Relaxed structures from a DFT study of an O vacancy near the interface of amorphous Al2O3 on amorphous InGaZn4O7

They can include metastable forms and reference structures, such as a clean host or a free molecule. Learned potentials proposed many of the starting structures, and made any amorphous part.

A periodic cell (Al52Ga11In11O154Zn44, charge +2), relaxed in r2SCAN:
272
Lattice="11 0 0 0 11 0 0 0 25.5228" pbc="T T T"
Zn 0.405 0.971 0.024
O 5.896 3.989 0.009
Al 0.723 4.42 0.012
Al 3.747 1.374 0.148
Zn 3.916 4.27 0.145
O 8.413 7.571 0.147
O 2.367 0.344 0.322
Ga 6.81 0.561 0.498
Zn 5.195 8.831 0.532
In 7.228 5.787 0.557
O 7.091 9.764 0.616
O 3.291 8.806 0.725
Zn 10.274 7.087 0.916
O 3.381 5.785 1.156
Zn 8.799 2.368 1.396
O 6.091 7.285 1.56
O 4.145 2.033 1.742
O 0.936 4.269 1.718
O 10.532 1.572 1.786
O 7.921 4.151 1.936
O 7.085 1.415 2.119
O 0.878 7.526 2.068
In 7.878 8.469 2.133
In 5.904 3.205 2.366
Zn 1.769 5.823 2.436
Zn 4.545 6.593 2.486
Zn 2.365 8.857 2.508
O 9.094 6.714 2.566
Zn 10.794 10.994 2.869
Ga 3.151 0.94 2.999
Zn 0.588 2.852 2.974
O 9.63 9.421 2.999
O 1.764 10.647 3.093
O 4.963 4.882 3.32
Zn 10.629 7.75 3.617
O 3.821 7.979 3.622
In 8.96 4.946 3.677
O 7.041 9.567 3.672
O 4.548 0.022 3.761
Zn 6.474 0.625 3.846
O 2.309 2.369 3.858
O 5.746 2.504 4.387
O 10.427 3.633 4.365
O 2.104 5.532 4.396
Zn 5.315 9.008 4.429
Ga 8.736 9.988 4.644
In 3.474 3.861 4.668
O 10.37 0.164 4.863
Zn 5.785 5.767 4.897
O 1.017 8.383 4.894
Zn 2.71 7.339 5.117
O 9.977 6.376 5.157
Zn 1.163 10.342 5.179
O 7.614 5.037 5.285
O 7.738 0.379 5.425
Zn 4.389 0.578 5.641
O 6.427 7.406 5.595
In 0.482 4.926 5.684
O 8.983 8.688 5.923
Ga 8.196 6.905 6.013
Zn 9.447 1.364 6.102
O 4.711 4.627 6.098
O 2.548 0.297 6.165
In 6.555 3.235 6.206
O 5.039 9.757 6.206
O 1.86 3.628 6.638
In 10.838 7.99 6.655
O 3.353 7.696 6.884
Zn 6.651 10.754 6.932
O 5.47 1.453 7.032
Zn 1.589 1.69 6.972
O 8.304 2.484 7.172
Zn 5.439 8.136 7.267
Zn 2.99 9.628 7.327
O 0.622 6.187 7.477
O 0.932 9.512 7.465
O 10.801 1.498 7.627
O 8.752 6.875 7.83
Zn 4.713 5.091 7.99
O 6.291 4.016 8.213
Zn 2.383 6.839 8.28
O 6.783 9.526 8.404
Ga 1.994 3.871 8.504
Zn 4.281 1.218 8.553
Zn 9.79 2.903 8.571
O 5.624 6.721 8.562
Zn 0.147 10.831 8.591
Zn 7.054 2.35 8.815
O 2.623 2.168 8.896
Zn 7.32 5.609 8.896
O 3.914 10.32 8.911
Zn 10.237 5.757 8.98
O 3.143 5.145 9.139
In 8.374 8.487 9.265
O 0.422 4.031 9.414
O 8.81 4.457 9.384
O 9.615 10.131 9.657
O 5.742 1.355 9.929
O 2.243 7.755 9.919
Zn 5.696 10.188 10.016
O 8.636 2.009 10.079
O 1.248 0.006 10.223
Zn 5.523 7.246 10.417
O 10.299 7.157 10.381
O 7.504 7.05 10.498
In 2.88 9.607 10.635
Ga 8.594 0.321 10.744
In 2.195 1.737 10.989
Ga 8.44 3.636 11.125
Ga 0.977 7.268 11.125
Zn 3.441 5.113 11.195
O 4.753 8.819 11.232
O 7.27 10.185 11.192
O 6.611 3.841 11.307
Ga 5.428 2.413 11.39
Zn 0.42 4.335 11.384
Zn 10.935 10.165 11.364
O 3.74 3.19 11.572
O 3.481 0.288 11.789
O 9.634 4.855 11.87
Zn 8.873 6.877 11.864
O 1.664 5.752 12.039
O 4.905 6.111 11.954
O 0.645 2.563 12.143
O 0.983 8.802 12.131
O 9.655 0.24 12.261
Zn 6.4 5.199 12.736
O 8.416 2.543 12.89
Zn 4.704 7.822 12.978
Zn 7.65 9.748 13.002
O 5.614 1.532 13.108
Ga 10.123 1.869 13.136
Al 4.061 0.507 13.41
O 8.961 8.347 13.376
O 7.95 6.027 13.575
Zn 10.851 8.569 13.744
Zn 9.671 5.158 13.8
O 2.958 7.512 13.835
Zn 4.22 3.248 13.941
Al 1.971 6.042 13.988
O 6.276 8.401 14.045
Ga 7.075 2.314 14.137
O 3.105 1.657 14.219
Zn 1.457 2.641 14.204
O 2.627 4.385 14.222
O 0.193 6.62 14.245
O 6.124 3.965 14.281
O 0.138 1.134 14.415
O 4.145 9.982 14.35
O 10.478 3.62 14.484
Al 7.694 7.448 14.649
O 7.133 10.736 14.631
Al 2.797 8.882 14.924
O 1.168 9.563 14.873
Al 5.721 9.776 15.237
Al 0.284 10.918 15.594
O 7.862 1.914 15.822
Al 5.865 4.79 15.932
Al 8.091 0.178 16.028
O 4.316 5.659 15.952
O 1.839 5.976 16.014
O 6.789 6.436 15.969
O 9.622 10.288 15.956
O 4.511 3.216 16.073
Al 2.949 4.362 16.115
Al 0.227 6.67 16.063
O 8.9 7.625 16.078
Al 10.698 3.796 16.2
O 1.419 3.229 16.323
O 5.267 0.184 16.554
O 10.066 5.447 16.567
O 3.135 8.334 16.559
O 6.257 8.925 16.694
O 7.412 4.305 16.893
Al 8.301 5.9 16.871
Al 9.67 8.885 17.046
O 0.735 0.534 17.105
Al 4.789 1.809 17.062
O 0.288 8.152 17.059
Al 3.437 6.463 17.316
Al 7.946 2.696 17.516
O 9.782 3.081 17.463
Al 1.523 1.954 17.574
O 7.678 10.949 17.748
Al 6.292 7.523 17.779
Al 1.882 8.567 17.815
O 3.228 1.544 17.913
O 3.072 4.66 17.906
Al 6.016 10.258 17.971
O 6.139 2.425 18.127
O 4.939 6.571 18.381
O 7.734 6.611 18.416
O 2.379 7.107 18.602
O 9.443 9.41 18.716
O 2.261 9.977 18.741
O 1.028 2.857 19.026
O 8.748 1.844 19.127
O 5.876 8.828 19.087
Al 8.847 0.085 19.223
Al 3.346 0.305 19.16
O 5.102 0.181 19.314
Al 10.123 3.032 19.268
Al 2.443 4.097 19.405
Al 5.665 3.149 19.642
O 6.297 4.77 19.936
O 9.063 4.355 20.005
O 1.128 5.199 20.048
Al 7.979 5.764 20.015
Al 5.033 5.982 20.05
O 0.688 8.315 20.02
O 3.88 3.126 20.123
O 10.826 0.195 20.236
Al 9.975 8.545 20.156
Al 1.97 6.893 20.311
Al 1.282 10.013 20.337
O 9.126 7.112 20.504
Al 4.917 8.699 20.579
O 7.72 10.741 20.585
O 2.553 0.312 20.711
O 3.468 5.622 20.714
Al 6.098 0.368 20.877
O 3.193 8.349 20.961
O 5.926 2.124 21.077
O 10.552 2.937 21.194
O 5.652 7.195 21.217
Al 0.641 4.36 21.473
Al 10.803 1.247 21.662
O 9.679 9.375 21.686
O 5.239 10.021 21.69
Al 4.333 2.662 21.83
Al 9.007 4.199 21.9
O 7.942 5.613 21.919
O 2.169 3.771 22.228
O 1.684 6.609 22.19
O 1.251 9.674 22.228
Al 8.849 7.135 22.262
Al 8.357 10.395 22.273
Al 2.524 0.131 22.454
O 9.293 1.015 22.514
O 10.501 5.025 22.603
Al 3.188 5.399 22.556
O 3.989 1.187 22.749
Al 2.563 8.254 22.691
O 1.21 1.303 22.81
O 4.733 4.157 22.785
O 7.534 8.115 22.872
O 6.843 0.371 22.987
O 7.75 3.373 23.085
Al 5.835 7.371 23.057
O 3.98 6.944 23.317
O 10.247 7.57 23.292
Al 10.608 9.345 23.358
Al 5.126 10.593 23.447
Al 8.005 1.669 23.504
O 3.302 9.894 23.59
Al 1.801 2.765 23.676
Al 6.276 4.328 23.693
Al 0.484 6.357 23.652
O 8.927 9.933 23.972
O 6.436 6.025 24.106
O 5.752 8.907 24.173
O 1.963 5.164 24.339
O 1.664 7.978 24.307
Al 7.694 8.843 24.564
O 3.187 2.762 24.775
O 0.438 2.851 24.796
O 0.421 10.156 24.787
O 5.168 0.464 25.131
Al 2.147 9.68 25.087
O 8.099 1.614 25.234
O 10.66 5.745 25.191
Zn 3.03 6.94 25.203

A periodic cell (Al52Ga11In11O154Zn44, charge +1, net moment 1 μB), relaxed in r2SCAN:
272
Lattice="11 0 0 0 11 0 0 0 25.5228" pbc="T T T"
Al 3.618 1.351 0.044
Zn 3.646 4.383 0.014
O 5.571 3.783 0.103
Zn 0.553 1.313 0.236
O 8.591 7.751 0.165
Zn 2.272 6.989 0.4
Zn 5.117 8.611 0.388
Al 10.785 4.534 0.499
Zn 10.538 7.924 0.466
Ga 6.618 0.466 0.556
In 7.672 5.801 0.634
O 6.986 9.693 0.584
O 3.23 8.847 0.765
O 3.044 5.596 1.395
O 6.072 7.157 1.414
Zn 8.647 2.217 1.516
O 3.979 1.853 1.701
O 10.471 1.536 1.87
O 0.933 7.568 2.044
O 7.839 3.941 2.081
In 7.775 8.427 2.131
O 6.883 1.333 2.156
O 0.002 4.441 2.233
In 5.738 3.18 2.271
Zn 4.521 6.502 2.377
Zn 1.477 5.706 2.647
O 8.803 6.608 2.603
Zn 2.411 8.891 2.639
Zn 10.789 10.855 2.828
O 9.578 9.353 2.93
O 1.726 10.669 2.976
Ga 3.092 0.932 3.065
Zn 0.378 2.713 3.255
O 4.899 4.857 3.313
Zn 10.507 7.651 3.516
O 3.832 7.885 3.613
In 8.981 4.805 3.685
O 6.984 9.568 3.651
O 2.213 2.397 3.845
O 4.438 10.963 3.839
Zn 6.331 0.616 3.898
O 5.518 2.514 4.39
O 2.023 5.445 4.492
Zn 5.303 8.934 4.456
Ga 8.676 10 4.593
O 10.225 3.332 4.745
In 3.484 3.804 4.698
O 10.312 0.146 4.798
Zn 5.757 5.741 4.835
O 0.948 8.345 4.825
O 10.01 6.257 5.071
Zn 2.649 7.3 5.094
O 7.586 5.018 5.288
Zn 0.994 10.274 5.329
O 7.706 0.42 5.365
O 6.362 7.376 5.574
Zn 4.315 0.499 5.72
In 0.429 4.795 5.777
O 8.956 8.601 5.757
Zn 9.462 1.565 5.925
Ga 8.135 6.855 5.929
O 4.689 4.659 6.111
O 2.465 0.225 6.197
In 6.482 3.233 6.198
O 5.106 9.75 6.213
In 10.768 7.89 6.596
O 1.891 3.565 6.678
O 3.287 7.733 6.851
Zn 6.681 10.797 6.926
O 5.423 1.454 7.039
Zn 1.57 1.644 7.047
O 8.226 2.455 7.154
Zn 5.388 8.156 7.266
O 0.768 9.502 7.404
Zn 2.852 9.594 7.425
O 0.622 6.14 7.458
O 10.745 1.485 7.591
O 8.777 6.897 7.737
Zn 4.713 5.113 7.995
O 6.28 4.033 8.225
Zn 2.385 6.789 8.243
O 6.793 9.605 8.437
Zn 9.738 2.866 8.547
Ga 2.011 3.837 8.539
O 5.619 6.756 8.548
Zn 4.269 1.183 8.577
Zn 0.067 10.832 8.625
Zn 7.025 2.341 8.798
O 2.605 2.123 8.913
Zn 7.325 5.623 8.867
O 3.88 10.298 8.926
Zn 10.276 5.72 8.96
O 3.15 5.126 9.148
In 8.387 8.501 9.176
O 8.822 4.472 9.34
O 0.429 4 9.43
O 9.547 10.147 9.698
O 5.71 1.398 9.937
O 2.357 7.746 9.858
O 8.592 2.046 10.075
Zn 5.72 10.226 10.072
O 10.431 7.168 10.246
O 1.185 10.971 10.239
O 7.54 7.07 10.432
Zn 5.538 7.287 10.404
In 2.863 9.618 10.692
Ga 8.581 0.377 10.822
In 2.147 1.706 10.984
Ga 8.44 3.688 11.101
Ga 1.073 7.282 11.058
Zn 3.469 5.129 11.22
O 6.615 3.917 11.331
O 4.778 8.849 11.253
O 7.201 10.353 11.338
Ga 5.42 2.488 11.378
Zn 0.424 4.403 11.389
Zn 10.813 10.01 11.407
O 3.72 3.209 11.571
Zn 8.987 6.955 11.744
O 3.481 0.326 11.814
O 9.619 4.952 11.836
O 4.936 6.152 11.949
O 1.701 5.79 12.052
O 1.196 8.825 12.056
O 9.784 0.422 12.204
O 0.726 2.661 12.168
O 9.394 8.644 12.672
Zn 6.475 5.316 12.75
O 8.445 2.651 12.869
Zn 4.724 7.852 12.982
Zn 7.743 9.592 13.019
O 5.628 1.626 13.111
Ga 10.174 1.993 13.134
Al 4.112 0.553 13.414
O 7.999 6.235 13.605
Zn 0.011 8.609 13.699
Zn 9.676 5.302 13.785
O 3.001 7.547 13.886
Zn 4.259 3.3 13.978
Al 1.989 6.093 14.022
Ga 7.083 2.441 14.082
O 6.324 8.327 14.11
Zn 1.55 2.691 14.161
O 0.218 6.687 14.241
O 3.179 1.681 14.29
O 6.139 4.084 14.303
O 2.667 4.44 14.253
O 4.211 10 14.326
O 0.177 1.27 14.45
O 10.517 3.73 14.369
O 7.191 10.646 14.594
Al 7.569 7.326 14.948
Al 2.845 8.941 14.94
O 1.225 9.648 14.861
Al 5.769 9.776 15.236
Al 0.349 0.019 15.585
O 7.761 1.907 15.73
Al 8.118 0.206 15.949
O 9.022 7.831 15.86
Al 5.846 4.774 16.021
O 4.324 5.717 16.002
O 1.818 6.045 16.029
O 9.691 10.428 15.955
O 4.528 3.268 16.128
Al 10.699 3.764 16.09
Al 0.166 6.72 16.066
Al 2.935 4.436 16.152
O 6.845 6.363 16.224
O 1.431 3.284 16.325
O 10.047 5.418 16.529
O 5.267 0.182 16.55
O 3.166 8.438 16.594
O 6.349 8.94 16.694
O 7.328 4.148 16.958
Al 9.706 8.981 16.98
O 0.84 0.557 17.112
Al 4.751 1.806 17.076
O 0.303 8.203 17.088
O 9.786 2.839 17.217
Al 8.429 5.454 17.399
Al 3.45 6.528 17.37
Al 7.875 2.524 17.496
Al 1.517 2.032 17.608
O 7.709 0.092 17.71
Al 6.363 7.514 17.779
Al 1.899 8.683 17.828
O 3.056 4.735 17.941
O 3.211 1.587 17.964
Al 6.046 10.296 17.965
O 6.095 2.337 18.174
O 4.973 6.612 18.416
O 7.745 6.678 18.517
O 2.389 7.226 18.634
O 9.456 9.485 18.677
O 2.196 10.06 18.853
Al 10.084 3.136 19.029
O 9.131 4.649 19.002
O 8.705 1.97 19.133
O 0.941 2.932 19.052
O 5.954 8.867 19.074
Al 8.905 0.194 19.229
O 5.056 0.169 19.329
Al 3.3 0.377 19.256
Al 2.565 4.256 19.524
Al 5.707 3.109 19.689
O 6.412 4.714 19.968
Al 8.134 5.707 20.017
Al 5.166 5.96 20.043
O 3.921 3.101 20.117
O 1.134 5.323 20.052
Al 9.968 8.557 20.082
O 10.663 0.34 20.247
O 0.699 8.449 20.175
Al 1.99 7.019 20.34
Al 1.159 10.186 20.425
O 9.289 7.047 20.452
O 3.567 5.57 20.639
Al 5.022 8.664 20.569
O 7.734 10.841 20.555
O 2.436 0.449 20.806
Al 6.08 0.368 20.848
O 3.296 8.338 20.996
O 5.909 2.097 21.139
O 10.262 3.167 21.163
O 5.837 7.167 21.176
Al 0.639 4.38 21.399
O 9.525 9.258 21.649
Al 10.728 1.419 21.692
O 5.293 10.004 21.664
O 8.327 5.449 21.837
Al 4.269 2.632 21.858
O 2.202 3.761 22.042
O 1.827 6.631 22.146
Al 9.015 7.175 22.197
Al 8.369 10.488 22.223
O 0.913 10.134 22.366
Al 9.156 4.089 22.457
Al 3.292 5.335 22.526
Al 2.338 0.334 22.599
O 9.236 1.121 22.556
O 3.95 1.159 22.799
O 4.753 4.074 22.83
Al 2.967 8.053 22.77
O 1.05 1.67 22.913
O 10.782 4.828 22.907
O 6.827 0.337 23.018
O 7.651 7.874 23.001
Al 5.974 7.201 23.075
O 4.207 6.812 23.176
O 10.433 7.493 23.225
Al 10.573 9.315 23.344
O 7.755 3.352 23.379
Al 5.067 10.558 23.398
O 3.241 9.824 23.482
Al 7.933 1.597 23.64
Al 0.78 6.348 23.663
Al 1.612 3.28 23.791
O 8.921 9.949 23.898
Al 6.15 4.198 23.968
O 2.233 5.08 24.097
O 5.767 8.848 24.075
O 6.55 5.868 24.204
O 1.913 7.829 24.253
Al 7.692 8.858 24.549
O 2.954 2.746 24.808
Al 2.111 9.564 25.011
O 5.039 0.392 25.096
O 0.271 3.15 25.08
O 0.283 9.534 25.063
O 8.009 1.452 25.349
O 0.165 6.089 25.387
O 2.166 0.326 25.451

A periodic cell (Al52Ga11In11O154Zn44, charge +1, net moment 1 μB), relaxed in r2SCAN:
272
Lattice="11 0 0 0 11 0 0 0 25.5228" pbc="T T T"
Zn 0.37 0.983 0.012
Al 0.701 4.449 0.001
Al 3.696 1.369 0.103
O 5.622 3.667 0.108
O 8.525 7.68 0.172
O 2.311 0.337 0.256
Zn 3.702 4.161 0.339
Zn 5.222 8.807 0.471
Ga 6.724 0.518 0.566
In 7.437 5.846 0.649
O 7.055 9.733 0.571
O 3.312 8.831 0.686
Zn 10.296 7.191 1.009
O 3.362 5.817 1.187
Zn 8.767 2.307 1.473
O 6.105 7.299 1.517
O 4.043 1.998 1.723
O 1.067 4.204 1.667
O 10.544 1.548 1.767
O 7.903 4.074 1.928
O 0.881 7.531 2.145
In 7.856 8.504 2.14
O 7.01 1.377 2.163
In 5.855 3.202 2.333
Zn 1.771 5.809 2.461
Zn 4.597 6.589 2.486
O 8.964 6.639 2.505
Zn 2.412 8.847 2.497
Zn 10.783 10.97 2.855
Ga 3.13 0.936 3.021
Zn 0.593 2.844 2.967
O 9.636 9.381 3.008
O 1.756 10.624 3.068
O 4.938 4.88 3.329
O 3.832 7.975 3.619
In 8.918 4.896 3.69
Zn 10.626 7.74 3.69
O 7.04 9.603 3.675
O 4.511 0.016 3.8
Zn 6.421 0.653 3.916
O 2.282 2.342 3.902
O 10.433 3.619 4.35
O 5.682 2.531 4.39
O 2.11 5.524 4.407
Zn 5.33 8.993 4.446
In 3.483 3.831 4.694
Ga 8.723 10.003 4.652
O 10.359 0.167 4.847
Zn 5.771 5.764 4.901
O 1.012 8.395 4.965
O 9.965 6.38 5.106
Zn 2.711 7.341 5.12
Zn 1.163 10.345 5.12
O 7.602 5.038 5.317
O 7.733 0.394 5.446
O 6.415 7.413 5.582
Zn 4.328 0.521 5.694
In 0.484 4.908 5.67
O 8.98 8.695 5.916
Ga 8.186 6.912 5.988
Zn 9.441 1.364 6.112
O 4.703 4.643 6.12
O 2.489 0.22 6.218
In 6.528 3.238 6.218
O 5.087 9.76 6.213
O 1.854 3.588 6.642
In 10.816 7.988 6.71
O 3.346 7.716 6.888
O 5.434 1.46 7.032
Zn 1.558 1.659 6.991
Zn 6.649 10.778 6.963
O 8.29 2.49 7.175
Zn 5.403 8.152 7.275
O 0.643 6.157 7.443
Zn 2.883 9.596 7.443
O 10.772 1.458 7.651
O 0.884 9.427 7.662
O 8.779 6.894 7.799
Zn 4.72 5.102 8.009
O 6.298 4.03 8.231
Zn 2.387 6.812 8.27
Ga 1.994 3.842 8.505
O 6.766 9.579 8.46
Zn 4.271 1.2 8.568
Zn 9.783 2.888 8.583
O 5.634 6.742 8.562
Zn 0.115 10.832 8.697
Zn 7.057 2.356 8.82
O 2.604 2.136 8.908
Zn 7.332 5.631 8.888
Zn 10.28 5.728 8.941
O 3.896 10.316 8.956
O 3.146 5.108 9.142
In 8.38 8.513 9.207
O 0.427 3.999 9.429
O 8.824 4.48 9.367
O 9.549 10.15 9.731
O 5.722 1.405 9.931
O 2.438 7.688 9.934
O 8.613 2.043 10.092
Zn 5.707 10.235 10.092
O 10.458 7.151 10.258
O 1.197 10.982 10.319
Zn 5.532 7.295 10.408
O 7.538 7.081 10.467
In 2.866 9.613 10.705
Ga 8.583 0.378 10.848
In 2.177 1.718 10.989
Ga 8.444 3.688 11.113
Ga 1.091 7.265 11.079
Zn 3.466 5.132 11.192
O 6.618 3.906 11.338
O 4.784 8.851 11.28
Ga 5.433 2.471 11.384
Zn 0.422 4.384 11.39
Zn 10.813 10.005 11.445
O 7.195 10.356 11.353
O 3.742 3.212 11.614
Zn 9.007 6.941 11.743
O 3.513 0.329 11.816
O 9.625 4.948 11.85
O 4.931 6.139 11.945
O 1.699 5.759 12.067
O 1.194 8.81 12.076
O 9.768 0.405 12.246
O 0.735 2.645 12.183
Zn 6.469 5.311 12.743
O 9.388 8.621 12.694
O 8.447 2.646 12.873
Zn 4.709 7.827 12.982
Zn 7.735 9.566 13.02
O 5.64 1.606 13.117
Ga 10.176 1.986 13.149
Al 4.126 0.528 13.423
O 7.981 6.207 13.627
Zn 0.009 8.586 13.712
Zn 9.656 5.283 13.791
Zn 4.245 3.294 13.919
O 2.986 7.51 13.884
Al 1.975 6.055 14.009
Ga 7.082 2.439 14.077
O 6.295 8.287 14.136
Zn 1.56 2.644 14.162
O 0.205 6.658 14.239
O 3.197 1.651 14.313
O 6.129 4.071 14.299
O 2.656 4.407 14.258
O 4.202 9.969 14.333
O 10.501 3.707 14.361
O 0.165 1.25 14.478
O 7.181 10.6 14.604
Al 2.838 8.904 14.934
O 1.224 9.626 14.879
Al 7.539 7.29 14.966
Al 5.758 9.734 15.247
Al 0.332 10.985 15.602
O 7.756 1.881 15.721
Al 8.119 0.18 15.936
O 8.979 7.789 15.884
Al 5.831 4.732 16.019
O 4.315 5.681 16.017
O 1.799 5.994 16.03
O 9.678 10.378 15.971
O 4.52 3.246 16.109
Al 10.681 3.737 16.076
Al 2.925 4.398 16.148
Al 0.149 6.671 16.054
O 1.413 3.254 16.317
O 6.825 6.327 16.258
O 5.261 0.138 16.547
O 10.022 5.385 16.529
O 3.154 8.362 16.576
O 6.339 8.913 16.722
Al 4.739 1.769 17.018
O 7.317 4.117 16.963
Al 9.67 8.931 17.004
O 0.788 0.539 17.137
O 0.269 8.155 17.057
O 9.768 2.827 17.214
Al 8.389 5.459 17.383
Al 3.436 6.488 17.362
Al 7.86 2.488 17.494
Al 1.499 2.005 17.591
O 7.715 0.098 17.705
Al 6.326 7.498 17.814
Al 1.859 8.582 17.784
O 3.201 1.557 17.916
O 3.039 4.681 17.958
Al 6.061 10.271 17.973
O 6.061 2.305 18.14
O 4.914 6.631 18.454
O 7.745 6.702 18.528
O 2.35 7.143 18.608
O 9.407 9.422 18.709
O 2.204 9.975 18.745
O 0.932 2.939 19.027
Al 10.068 3.167 18.996
O 9.087 4.66 19.015
Al 3.312 0.287 19.134
O 5.942 8.848 19.113
Al 8.919 0.166 19.21
O 8.729 1.958 19.153
O 5.061 0.149 19.298
Al 2.404 4.188 19.495
Al 5.6 3.123 19.603
O 6.27 4.724 19.872
O 1.038 5.314 20.046
Al 8.043 5.713 20.007
O 0.634 8.361 20.034
Al 5.027 5.944 20.079
O 10.739 0.355 20.171
O 3.823 3.117 20.156
Al 9.9 8.507 20.161
Al 1.935 6.969 20.308
Al 1.181 10.085 20.302
O 7.71 10.838 20.521
O 9.203 7.019 20.631
Al 4.961 8.652 20.584
O 2.49 0.35 20.669
O 3.426 5.587 20.715
Al 6.059 0.369 20.827
O 3.223 8.313 20.96
O 5.909 2.122 21.055
O 10.271 3.225 21.223
O 5.683 7.139 21.254
Al 0.477 4.635 21.52
Al 10.705 1.462 21.56
O 9.673 9.508 21.595
O 5.253 10.01 21.659
Al 4.349 2.632 21.824
O 8.005 5.294 21.754
O 1.953 3.88 22.211
O 1.649 6.626 22.201
O 1.237 9.712 22.186
Al 8.369 10.541 22.176
Al 2.46 0.161 22.414
Al 8.962 4.009 22.356
Al 9.032 6.79 22.384
O 9.234 1.185 22.5
Al 3.122 5.376 22.587
O 3.94 1.178 22.726
O 1.12 1.378 22.687
O 10.313 5.21 22.74
Al 2.6 8.275 22.675
O 4.636 4.1 22.833
O 6.809 0.386 22.957
O 7.665 7.682 23.045
Al 5.89 7.213 23.106
O 3.987 6.906 23.317
O 10.337 7.662 23.276
Al 10.573 9.421 23.254
O 7.644 3.32 23.396
Al 5.12 10.552 23.415
O 3.29 9.886 23.538
Al 7.943 1.587 23.643
Al 1.681 2.804 23.619
Al 0.6 6.546 23.813
O 8.848 9.965 23.833
Al 6.052 4.163 23.97
O 5.816 8.857 24.067
O 1.957 5.214 24.346
O 6.345 5.853 24.26
O 1.724 7.985 24.321
Al 7.737 8.791 24.503
O 0.294 2.928 24.71
O 0.389 10.173 24.703
O 3.024 2.737 24.754
O 5.123 0.434 25.1
Al 2.126 9.688 25.056
Zn 3.158 6.951 25.205
O 8.129 1.446 25.336
O 10.719 5.857 25.271
